Relaxed structures from a DFT study of Cu on Al's site at the 1/2⟨110⟩ edge dislocation in Al (Fm-3m)

They can include metastable forms and reference structures, such as a clean host or a free molecule. Learned potentials proposed many of the starting structures, and made any amorphous part.

The defect in the dipole's cell (Al743Cu), relaxed in PBEsol with the first 504 atoms held:
744
Lattice="44.2214 0 0 0.0733 27.8419 2.4589 0 0 9.8355" pbc="T T T"
Al 5.705 1.381 0.748
Al 17.616 1.38 0.744
Al 8.663 1.494 0.717
Al 11.652 1.538 0.703
Al 14.649 1.497 0.713
Al 38.201 0.826 0.834
Al 41.128 0.952 0.814
Al 23.516 1.069 0.798
Al 44.054 1.094 0.795
Al 2.763 1.239 0.775
Al 20.571 1.227 0.774
Al 29.549 7.71 0.784
Al 32.38 7.662 0.786
Al 35.214 7.672 0.785
Al 38.047 7.735 0.78
Al 26.724 7.805 0.781
Al 40.875 7.838 0.775
Al 23.913 7.932 0.781
Al 43.688 7.966 0.775
Al 2.254 8.104 0.787
Al 21.132 8.079 0.795
Al 18.395 8.247 0.841
Al 4.997 8.258 0.827
Al 7.69 8.405 0.917
Al 15.707 8.394 0.939
Al 10.361 8.413 1.019
Al 13.035 8.398 1.031
Al 7.086 3.719 1.524
Al 16.238 3.718 1.517
Al 10.112 3.793 1.476
Al 13.195 3.79 1.47
Al 33.798 3.027 1.644
Al 27.994 3.139 1.628
Al 30.898 3.052 1.641
Al 36.697 3.073 1.636
Al 39.597 3.172 1.621
Al 25.085 3.265 1.61
Al 42.499 3.298 1.605
Al 1.188 3.435 1.587
Al 22.164 3.411 1.589
Al 4.118 3.578 1.564
Al 19.221 3.568 1.561
Al 36.602 10.023 1.591
Al 39.405 10.11 1.591
Al 42.198 10.234 1.595
Al 0.751 10.38 1.605
Al 22.637 10.352 1.61
Al 3.505 10.539 1.625
Al 19.889 10.521 1.634
Al 41.995 17.297 1.618
Al 0.529 17.454 1.637
Al 3.306 17.599 1.646
Al 6.101 17.719 1.649
Al 17.312 17.719 1.646
Al 8.904 17.8 1.65
Al 11.71 17.828 1.65
Al 14.514 17.8 1.649
Al 6.241 10.697 1.658
Al 17.155 10.689 1.668
Al 8.977 10.79 1.696
Al 11.7 10.8 1.716
Al 14.421 10.78 1.704
Al 11.655 6.036 2.095
Al 8.524 6.027 2.199
Al 14.783 6.018 2.173
Al 5.454 5.922 2.335
Al 17.883 5.912 2.322
Al 32.364 5.342 2.441
Al 29.497 5.393 2.436
Al 35.23 5.352 2.439
Al 38.097 5.42 2.431
Al 26.625 5.492 2.425
Al 40.967 5.527 2.42
Al 23.745 5.62 2.411
Al 43.842 5.652 2.407
Al 2.512 5.784 2.388
Al 20.845 5.761 2.386
Al 40.745 12.508 2.413
Al 43.51 12.657 2.426
Al 2.047 12.819 2.445
Al 1.468 26.739 2.443
Al 4.394 26.88 2.424
Al 19.069 26.879 2.423
Al 7.321 27.003 2.404
Al 16.133 27.007 2.401
Al 4.802 12.976 2.467
Al 18.598 12.964 2.473
Al 7.563 13.094 2.491
Al 10.326 13.146 2.512
Al 13.083 13.143 2.515
Al 15.841 13.085 2.497
Al 43.249 19.729 2.456
Al 1.818 19.867 2.466
Al 4.633 19.992 2.464
Al 7.463 20.091 2.46
Al 10.297 20.148 2.455
Al 13.13 20.15 2.454
Al 15.961 20.096 2.456
Al 39.82 26.451 2.488
Al 42.76 26.595 2.463
Al 22.045 1.147 3.245
Al 1.297 1.166 3.244
Al 4.233 1.311 3.221
Al 19.095 1.305 3.219
Al 7.181 1.444 3.191
Al 16.135 1.446 3.186
Al 10.153 1.526 3.166
Al 13.155 1.528 3.164
Al 30.964 7.679 3.245
Al 33.797 7.66 3.245
Al 36.631 7.697 3.241
Al 28.135 7.753 3.241
Al 39.463 7.782 3.236
Al 25.316 7.866 3.239
Al 42.284 7.9 3.233
Al 0.865 8.034 3.237
Al 22.517 8.003 3.244
Al 42.077 14.936 3.246
Al 36.736 0.776 3.302
Al 39.665 0.886 3.283
Al 42.591 1.023 3.263
Al 3.632 8.179 3.261
Al 19.757 8.16 3.271
Al 6.349 8.34 3.325
Al 17.047 8.333 3.343
Al 0.611 15.098 3.266
Al 3.373 15.255 3.282
Al 6.145 15.385 3.292
Al 17.263 15.379 3.293
Al 8.927 15.467 3.3
Al 11.709 15.494 3.305
Al 14.488 15.464 3.302
Al 41.551 21.98 3.324
Al 0.233 22.114 3.297
Al 3.112 22.243 3.283
Al 5.983 22.359 3.272
Al 8.851 22.444 3.263
Al 14.583 22.448 3.261
Al 17.453 22.364 3.269
Al 11.717 22.477 3.258
Al 9.027 8.428 3.433
Al 11.697 8.394 3.499
Al 14.37 8.41 3.452
Al 11.652 3.796 3.923
Al 2.65 3.506 4.036
Al 20.697 3.488 4.035
Al 17.735 3.647 4
Al 5.596 3.651 4.005
Al 8.59 3.769 3.958
Al 14.726 3.768 3.95
Al 38.005 10.061 4.05
Al 32.348 3.03 4.102
Al 35.247 3.042 4.1
Al 29.447 3.089 4.094
Al 38.147 3.118 4.088
Al 26.541 3.199 4.078
Al 41.047 3.233 4.072
Al 23.627 3.337 4.059
Al 43.952 3.366 4.055
Al 40.803 10.168 4.051
Al 43.587 10.305 4.057
Al 21.261 10.434 4.079
Al 2.13 10.458 4.072
Al 4.874 10.62 4.099
Al 18.521 10.609 4.109
Al 15.787 10.747 4.146
Al 7.609 10.757 4.136
Al 43.371 17.377 4.088
Al 1.915 17.529 4.102
Al 4.702 17.663 4.107
Al 7.502 17.765 4.108
Al 10.307 17.821 4.109
Al 13.113 17.821 4.108
Al 15.914 17.766 4.107
Al 42.873 24.327 4.119
Al 1.567 24.467 4.101
Al 4.472 24.598 4.084
Al 18.979 24.6 4.082
Al 7.372 24.71 4.068
Al 16.072 24.715 4.065
Al 10.271 24.779 4.057
Al 13.17 24.782 4.056
Al 10.341 10.801 4.169
Al 13.059 10.794 4.173
Al 10.096 6.039 4.586
Al 13.213 6.032 4.57
Al 6.968 5.985 4.738
Al 16.353 5.978 4.715
Al 19.376 5.836 4.822
Al 3.973 5.853 4.828
Al 11.724 27.094 4.846
Al 33.797 5.339 4.899
Al 28.062 5.438 4.89
Al 30.931 5.361 4.898
Al 36.663 5.38 4.894
Al 39.532 5.47 4.885
Al 25.187 5.554 4.878
Al 42.403 5.588 4.873
Al 1.063 5.718 4.858
Al 22.299 5.689 4.859
Al 39.358 12.445 4.867
Al 42.129 12.58 4.878
Al 0.669 12.738 4.894
Al 3.424 12.899 4.914
Al 19.973 12.884 4.919
Al 6.181 13.042 4.938
Al 17.221 13.032 4.944
Al 41.868 19.656 4.902
Al 0.419 19.799 4.922
Al 3.223 19.931 4.925
Al 6.047 20.046 4.921
Al 17.374 20.05 4.917
Al 8.88 20.126 4.916
Al 14.546 20.129 4.914
Al 11.713 20.156 4.913
Al 41.292 26.522 4.933
Al 44.226 26.667 4.911
Al 2.931 26.811 4.892
Al 20.538 26.804 4.893
Al 5.857 26.946 4.872
Al 17.601 26.947 4.871
Al 8.787 27.05 4.854
Al 14.664 27.054 4.852
Al 8.945 13.128 4.961
Al 14.462 13.121 4.967
Al 11.705 13.151 4.976
Al 8.663 1.494 5.635
Al 11.652 1.538 5.621
Al 14.649 1.497 5.631
Al 41.128 0.952 5.732
Al 23.516 1.069 5.716
Al 44.054 1.094 5.713
Al 2.763 1.239 5.692
Al 20.571 1.227 5.692
Al 5.705 1.381 5.666
Al 17.616 1.38 5.662
Al 29.549 7.71 5.702
Al 32.38 7.662 5.704
Al 35.214 7.672 5.702
Al 38.047 7.735 5.698
Al 26.724 7.805 5.698
Al 40.875 7.838 5.693
Al 23.913 7.932 5.698
Al 43.688 7.966 5.693
Al 2.254 8.104 5.704
Al 21.132 8.079 5.712
Al 4.997 8.258 5.745
Al 40.7 14.858 5.694
Al 43.454 15.017 5.716
Al 1.99 15.178 5.734
Al 4.758 15.325 5.746
Al 18.647 15.317 5.747
Al 1.674 22.179 5.749
Al 4.548 22.304 5.736
Al 7.418 22.407 5.726
Al 16.018 22.412 5.723
Al 10.284 22.468 5.719
Al 13.15 22.47 5.718
Al 38.201 0.826 5.752
Al 18.395 8.247 5.759
Al 7.69 8.405 5.835
Al 7.536 15.433 5.756
Al 15.876 15.428 5.757
Al 10.318 15.488 5.762
Al 13.099 15.486 5.763
Al 43.008 22.048 5.767
Al 10.361 8.413 5.937
Al 13.035 8.397 5.948
Al 15.707 8.394 5.856
Al 7.086 3.719 6.442
Al 16.238 3.718 6.435
Al 10.112 3.792 6.393
Al 13.195 3.789 6.388
Al 27.994 3.139 6.546
Al 39.597 3.172 6.539
Al 25.085 3.265 6.528
Al 42.499 3.298 6.522
Al 1.188 3.435 6.505
Al 22.164 3.411 6.507
Al 4.118 3.578 6.481
Al 19.221 3.568 6.479
Al 36.602 10.023 6.508
Al 39.405 10.11 6.509
Al 42.198 10.234 6.512
Al 0.751 10.38 6.522
Al 22.637 10.352 6.528
Al 3.505 10.539 6.543
Al 41.995 17.297 6.536
Al 5.922 24.658 6.534
Al 17.525 24.662 6.532
Al 8.822 24.752 6.52
Al 11.72 24.79 6.514
Al 14.621 24.756 6.518
Al 33.798 3.027 6.561
Al 30.898 3.052 6.558
Al 36.697 3.073 6.554
Al 19.889 10.521 6.552
Al 6.241 10.697 6.576
Al 17.155 10.689 6.586
Al 8.977 10.79 6.614
Al 11.7 10.8 6.634
Al 14.421 10.78 6.622
Al 0.529 17.454 6.555
Al 3.306 17.599 6.564
Al 6.101 17.719 6.567
Al 17.312 17.719 6.564
Al 8.904 17.8 6.567
Al 11.71 17.828 6.567
Al 14.514 17.8 6.566
Al 41.407 24.255 6.591
Al 0.112 24.398 6.568
Al 3.02 24.534 6.551
Al 11.655 6.036 7.013
Al 8.525 6.027 7.116
Al 14.782 6.018 7.09
Al 17.883 5.912 7.24
Al 38.097 5.42 7.349
Al 26.625 5.492 7.343
Al 40.967 5.527 7.338
Al 23.745 5.62 7.328
Al 43.842 5.652 7.325
Al 2.512 5.784 7.306
Al 20.845 5.761 7.304
Al 5.454 5.922 7.253
Al 40.745 12.508 7.331
Al 43.51 12.657 7.344
Al 4.394 26.88 7.342
Al 19.069 26.879 7.341
Al 7.321 27.003 7.321
Al 16.133 27.007 7.319
Al 10.255 27.081 7.307
Al 13.195 27.084 7.307
Al 32.364 5.342 7.358
Al 29.497 5.393 7.354
Al 35.23 5.352 7.356
Al 2.047 12.819 7.362
Al 4.802 12.976 7.385
Al 18.598 12.964 7.391
Al 7.563 13.094 7.408
Al 10.326 13.146 7.43
Al 13.083 13.143 7.433
Al 15.841 13.085 7.415
Al 43.249 19.729 7.374
Al 1.818 19.867 7.383
Al 4.633 19.992 7.382
Al 7.463 20.091 7.377
Al 10.297 20.148 7.373
Al 13.13 20.15 7.372
Al 15.961 20.096 7.374
Al 39.82 26.451 7.406
Al 42.76 26.595 7.38
Al 1.468 26.739 7.361
Al 4.233 1.311 8.139
Al 19.095 1.305 8.136
Al 7.181 1.444 8.108
Al 16.135 1.446 8.104
Al 10.153 1.526 8.083
Al 13.154 1.528 8.081
Al 36.736 0.776 8.219
Al 39.665 0.886 8.2
Al 42.591 1.023 8.18
Al 22.045 1.147 8.163
Al 1.297 1.166 8.161
Al 30.964 7.68 8.162
Al 33.797 7.66 8.162
Al 36.631 7.697 8.159
Al 28.135 7.753 8.158
Al 39.463 7.782 8.153
Al 25.316 7.866 8.156
Al 42.284 7.9 8.15
Al 0.865 8.034 8.155
Al 22.518 8.003 8.161
Al 3.632 8.179 8.178
Al 19.757 8.159 8.188
Al 6.349 8.34 8.242
Al 42.077 14.936 8.164
Al 0.611 15.098 8.184
Al 3.373 15.255 8.199
Al 6.145 15.385 8.21
Al 17.263 15.379 8.211
Al 8.927 15.467 8.218
Al 11.709 15.494 8.223
Al 14.488 15.464 8.22
Al 41.551 21.98 8.242
Al 0.233 22.114 8.215
Al 3.112 22.243 8.201
Al 5.983 22.359 8.19
Al 8.851 22.444 8.18
Al 14.583 22.448 8.178
Al 17.453 22.364 8.187
Al 11.717 22.477 8.176
Al 17.047 8.334 8.26
Al 9.026 8.428 8.35
Al 11.697 8.394 8.416
Al 14.37 8.41 8.369
Al 11.652 3.796 8.841
Al 17.735 3.647 8.917
Al 5.597 3.651 8.922
Al 8.59 3.769 8.875
Al 14.726 3.768 8.867
Al 32.348 3.03 9.02
Al 35.247 3.042 9.017
Al 29.447 3.089 9.011
Al 38.147 3.118 9.005
Al 26.541 3.199 8.996
Al 41.047 3.233 8.989
Al 23.627 3.337 8.976
Al 43.952 3.366 8.972
Al 2.649 3.506 8.953
Al 20.697 3.488 8.953
Al 38.005 10.061 8.967
Al 40.803 10.168 8.969
Al 43.587 10.305 8.975
Al 21.261 10.434 8.996
Al 2.13 10.458 8.99
Al 4.874 10.62 9.017
Al 18.522 10.609 9.026
Al 43.371 17.377 9.005
Al 1.915 17.529 9.019
Al 4.702 17.663 9.024
Al 7.502 17.765 9.025
Al 10.307 17.821 9.026
Al 13.113 17.821 9.025
Al 15.914 17.766 9.024
Al 42.874 24.327 9.037
Al 1.567 24.467 9.018
Al 4.472 24.598 9.001
Al 18.979 24.6 8.999
Al 7.372 24.71 8.985
Al 16.072 24.715 8.983
Al 10.271 24.779 8.975
Al 13.17 24.782 8.974
Al 15.787 10.747 9.063
Al 7.609 10.757 9.053
Al 10.341 10.801 9.086
Al 13.059 10.794 9.09
Al 10.095 6.039 9.503
Al 13.213 6.032 9.488
Al 16.352 5.978 9.631
Al 19.376 5.836 9.739
Al 3.973 5.853 9.745
Al 6.968 5.985 9.654
Al 33.797 5.339 9.816
Al 28.062 5.438 9.807
Al 30.931 5.361 9.815
Al 36.663 5.38 9.811
Al 39.532 5.47 9.802
Al 25.187 5.554 9.795
Al 42.403 5.588 9.79
Al 1.063 5.718 9.775
Al 22.299 5.689 9.777
Al 39.358 12.445 9.784
Al 42.129 12.58 9.795
Al 0.669 12.738 9.811
Al 3.424 12.899 9.832
Al 19.973 12.884 9.837
Al 41.868 19.656 9.819
Al 0.419 19.799 9.839
Al 3.223 19.932 9.842
Al 6.047 20.046 9.838
Al 17.374 20.05 9.834
Al 8.88 20.126 9.833
Al 14.546 20.129 9.831
Al 11.713 20.156 9.83
Al 44.226 26.667 9.828
Al 2.931 26.811 9.81
Al 20.538 26.804 9.81
Al 5.857 26.946 9.79
Al 17.601 26.948 9.788
Al 8.787 27.05 9.771
Al 11.724 27.094 9.764
Al 14.664 27.054 9.77
Al 6.181 13.042 9.855
Al 17.221 13.032 9.861
Al 8.945 13.128 9.878
Al 14.462 13.122 9.884
Al 11.705 13.151 9.893
Al 41.292 26.522 9.85
Al 40.7 14.858 10.611
Al 43.454 15.017 10.633
Al 7.418 22.407 10.643
Al 16.018 22.412 10.64
Al 10.284 22.468 10.636
Al 13.15 22.47 10.635
Al 1.99 15.178 10.651
Al 4.758 15.325 10.664
Al 18.647 15.317 10.664
Al 7.536 15.433 10.673
Al 15.876 15.428 10.674
Al 10.318 15.488 10.68
Al 13.099 15.486 10.681
Al 43.008 22.048 10.684
Al 1.674 22.179 10.666
Al 4.548 22.304 10.654
Al 17.525 24.662 11.449
Al 8.822 24.751 11.437
Al 11.72 24.79 11.431
Al 14.621 24.756 11.435
Al 41.407 24.255 11.508
Al 0.112 24.398 11.485
Al 3.02 24.534 11.468
Al 5.922 24.658 11.452
Al 10.255 27.081 12.225
Al 13.195 27.084 12.224
Al 32.326 0.72 0.85
Al 35.264 0.736 0.847
Al 29.392 0.793 0.839
Al 26.459 0.914 0.818
Al 33.777 17.028 1.532
Al 36.512 17.037 1.549
Al 30.991 10.008 1.592
Al 33.796 9.989 1.591
Al 28.194 10.084 1.594
Al 25.407 10.205 1.598
Al 28.36 17.144 1.586
Al 31.064 17.063 1.55
Al 39.252 17.139 1.587
Al 25.632 17.295 1.618
Al 22.875 17.45 1.633
Al 20.103 17.597 1.643
Al 35.092 19.399 2.224
Al 32.37 19.452 2.196
Cu 29.783 19.287 2.322
Al 37.782 19.427 2.338
Al 32.404 12.327 2.397
Al 35.186 12.333 2.396
Al 29.627 12.382 2.403
Al 37.968 12.395 2.403
Al 26.857 12.486 2.413
Al 24.097 12.634 2.426
Al 21.347 12.802 2.449
Al 27.205 19.574 2.412
Al 40.492 19.579 2.42
Al 22.008 26.727 2.445
Al 24.411 19.725 2.451
Al 21.61 19.866 2.462
Al 18.79 19.994 2.46
Al 30.873 26.293 2.524
Al 33.867 26.264 2.528
Al 36.861 26.331 2.516
Al 27.92 26.404 2.494
Al 24.954 26.57 2.468
Al 31.04 14.698 3.191
Al 33.796 14.667 3.184
Al 36.556 14.698 3.199
Al 28.284 14.781 3.215
Al 39.32 14.791 3.223
Al 25.53 14.914 3.239
Al 30.858 0.746 3.305
Al 33.795 0.717 3.309
Al 27.924 0.849 3.287
Al 24.99 0.989 3.265
Al 22.784 15.086 3.264
Al 20.03 15.246 3.282
Al 26.151 21.955 3.333
Al 23.22 22.107 3.299
Al 20.331 22.244 3.282
Al 29.19 21.688 3.404
Al 38.575 21.845 3.398
Al 35.455 21.774 3.544
Al 32.361 21.798 3.599
Al 32.394 9.991 4.05
Al 35.2 9.999 4.049
Al 32.439 17.016 3.992
Al 35.151 17.019 3.993
Al 29.715 17.073 4.004
Al 37.885 17.076 4.026
Al 29.592 10.04 4.051
Al 26.797 10.14 4.054
Al 24.019 10.276 4.062
Al 26.974 17.179 4.058
Al 40.622 17.217 4.062
Al 24.246 17.368 4.083
Al 21.489 17.526 4.098
Al 18.709 17.662 4.104
Al 27.815 24.115 4.144
Al 39.931 24.183 4.147
Al 24.828 24.304 4.124
Al 21.895 24.459 4.1
Al 30.782 24.007 4.195
Al 33.898 24.022 4.228
Al 36.944 24.055 4.189
Al 31.087 19.428 4.627
Al 33.766 19.422 4.643
Al 36.448 19.391 4.738
Al 28.451 19.42 4.824
Al 39.136 19.498 4.844
Al 31.015 12.345 4.857
Al 33.795 12.323 4.854
Al 28.24 12.425 4.866
Al 36.578 12.357 4.859
Al 25.474 12.556 4.878
Al 22.721 12.717 4.897
Al 25.765 19.638 4.893
Al 23 19.796 4.918
Al 20.198 19.933 4.92
Al 26.442 26.479 4.932
Al 23.482 26.647 4.914
Al 29.392 26.346 4.969
Al 32.364 26.266 4.987
Al 35.376 26.296 4.987
Al 38.344 26.386 4.961
Al 32.418 14.669 5.646
Al 35.176 14.673 5.648
Al 26.456 0.918 5.735
Al 29.661 14.721 5.664
Al 37.939 14.735 5.67
Al 26.904 14.835 5.69
Al 24.157 15.001 5.712
Al 21.408 15.167 5.732
Al 21.771 22.178 5.749
Al 18.891 22.307 5.734
Al 32.327 0.721 5.769
Al 35.266 0.737 5.766
Al 29.392 0.79 5.757
Al 27.655 21.864 5.821
Al 40.077 21.911 5.81
Al 24.676 22.033 5.769
Al 37.025 21.796 5.929
Al 30.751 21.773 5.989
Al 33.898 21.773 6.059
Al 31.078 17.036 6.446
Al 33.795 17.014 6.446
Al 30.992 10.008 6.509
Al 33.797 9.988 6.508
Al 28.193 10.084 6.511
Al 25.406 10.203 6.516
Al 36.519 17.033 6.467
Al 28.346 17.106 6.498
Al 39.256 17.138 6.504
Al 25.617 17.283 6.534
Al 20.436 24.531 6.55
Al 22.87 17.448 6.552
Al 20.1 17.597 6.56
Al 29.289 24.069 6.638
Al 38.444 24.113 6.624
Al 26.31 24.222 6.586
Al 23.356 24.385 6.57
Al 32.337 24.004 6.678
Al 35.426 24.024 6.675
Al 32.45 19.422 7.097
Al 35.123 19.395 7.146
Al 29.793 19.403 7.215
Al 32.405 12.324 7.314
Al 35.186 12.332 7.315
Al 29.626 12.378 7.321
Al 37.968 12.395 7.322
Al 26.855 12.483 7.332
Al 24.098 12.637 7.346
Al 37.797 19.425 7.255
Al 27.122 19.553 7.348
Al 40.496 19.579 7.338
Al 21.348 12.802 7.367
Al 24.385 19.721 7.373
Al 21.601 19.866 7.381
Al 18.789 19.995 7.378
Al 30.877 26.295 7.445
Al 33.872 26.269 7.449
Al 36.863 26.332 7.435
Al 27.912 26.414 7.411
Al 24.958 26.568 7.38
Al 22.009 26.727 7.362
Al 31.04 14.685 8.112
Al 33.799 14.662 8.101
Al 36.558 14.697 8.118
Al 28.28 14.767 8.14
Al 39.32 14.79 8.141
Al 30.859 0.749 8.223
Al 33.797 0.718 8.227
Al 27.924 0.849 8.206
Al 24.987 0.992 8.185
Al 25.531 14.923 8.161
Al 22.784 15.088 8.183
Al 20.03 15.246 8.199
Al 26.133 21.967 8.24
Al 23.216 22.109 8.216
Al 20.329 22.244 8.2
Al 38.574 21.846 8.315
Al 29.164 21.808 8.369
Al 32.311 21.76 8.518
Al 35.454 21.774 8.471
Al 29.712 17.048 8.927
Al 32.438 17.005 8.907
Al 35.151 17.017 8.914
Al 37.887 17.074 8.945
Al 29.592 10.042 8.969
Al 32.394 9.993 8.968
Al 35.2 10 8.967
Al 26.798 10.141 8.972
Al 24.02 10.277 8.98
Al 26.994 17.207 8.984
Al 40.623 17.216 8.981
Al 24.254 17.371 9.006
Al 21.489 17.525 9.016
Al 18.71 17.662 9.022
Al 24.825 24.313 9.036
Al 21.893 24.46 9.019
Al 30.799 24.013 9.128
Al 33.877 24.004 9.146
Al 36.945 24.056 9.107
Al 27.788 24.151 9.069
Al 39.931 24.183 9.065
Al 31.13 19.358 9.612
Al 33.783 19.418 9.575
Al 36.455 19.39 9.659
Al 31.014 12.348 9.776
Al 33.794 12.324 9.773
Al 28.242 12.426 9.786
Al 36.577 12.358 9.777
Al 25.476 12.56 9.797
Al 22.722 12.719 9.815
Al 28.508 19.486 9.81
Al 39.139 19.498 9.763
Al 25.784 19.652 9.826
Al 23.006 19.796 9.838
Al 20.2 19.932 9.84
Al 23.481 26.649 9.83
Al 29.393 26.343 9.892
Al 32.369 26.269 9.909
Al 35.371 26.29 9.902
Al 38.344 26.387 9.879
Al 26.432 26.49 9.857
Al 29.662 14.735 10.587
Al 32.417 14.673 10.564
Al 35.173 14.678 10.568
Al 37.939 14.736 10.589
Al 26.907 14.843 10.608
Al 24.16 15.007 10.631
Al 21.408 15.168 10.65
Al 27.595 21.904 10.733
Al 40.077 21.912 10.727
Al 24.666 22.043 10.687
Al 21.771 22.177 10.667
Al 18.891 22.306 10.652
Al 37.032 21.799 10.846
Al 30.699 21.69 10.923
Al 33.878 21.772 10.972
Al 38.444 24.114 11.543
Al 26.299 24.234 11.519
Al 23.356 24.387 11.488
Al 20.435 24.532 11.468
Al 29.296 24.033 11.557
Al 32.315 23.992 11.595
Al 35.425 24.021 11.585
